Relaxed structures from a DFT study of gaseous Se(CF3)2; name: bis(trifluoromethyl)selenium

They can include metastable forms and fragments. An ion may have rearranged or come apart. Learned potentials proposed many of the starting structures.

The neutral form of Se(CF3)2 (2 C, 6 F and 1 Se atoms, singlet), relaxed in ωB97X-D3(BJ):
9
pbc="F F F"
Se 0.332 -0.691 -1.116
F -1.306 1.206 -2.037
C -0.749 0.923 -0.853
F -0.024 1.975 -0.472
F -1.719 0.753 0.044
F 1.652 -1.98 0.815
C 0.773 -0.972 0.774
F 1.328 0.1 1.34
F -0.288 -1.314 1.506

The cation of Se(CF3)2 (2 C, 6 F and 1 Se atoms, charge +1, doublet), relaxed in ωB97X-D3(BJ):
9
pbc="F F F"
Se 0.29 -0.757 -1.109
F -1.392 1.176 -2.025
C -0.754 1.005 -0.898
F 0.132 1.945 -0.691
F -1.576 0.878 0.112
F 1.696 -1.929 0.906
C 0.759 -1.018 0.878
F 1.179 0.125 1.355
F -0.334 -1.424 1.472

The anion of Se(CF3)2 (2 C, 6 F and 1 Se atoms, charge -1, doublet), relaxed in ωB97X-D3(BJ):
9
pbc="F F F"
Se 1.263 0.92 0.733
F -0.726 0.706 -2.094
C -0.9 1.059 -0.79
F -1.186 2.391 -0.804
F -2.044 0.44 -0.385
F 0.797 -1.565 -0.401
C 0.955 -0.973 0.812
F 1.988 -1.644 1.403
F -0.146 -1.332 1.526
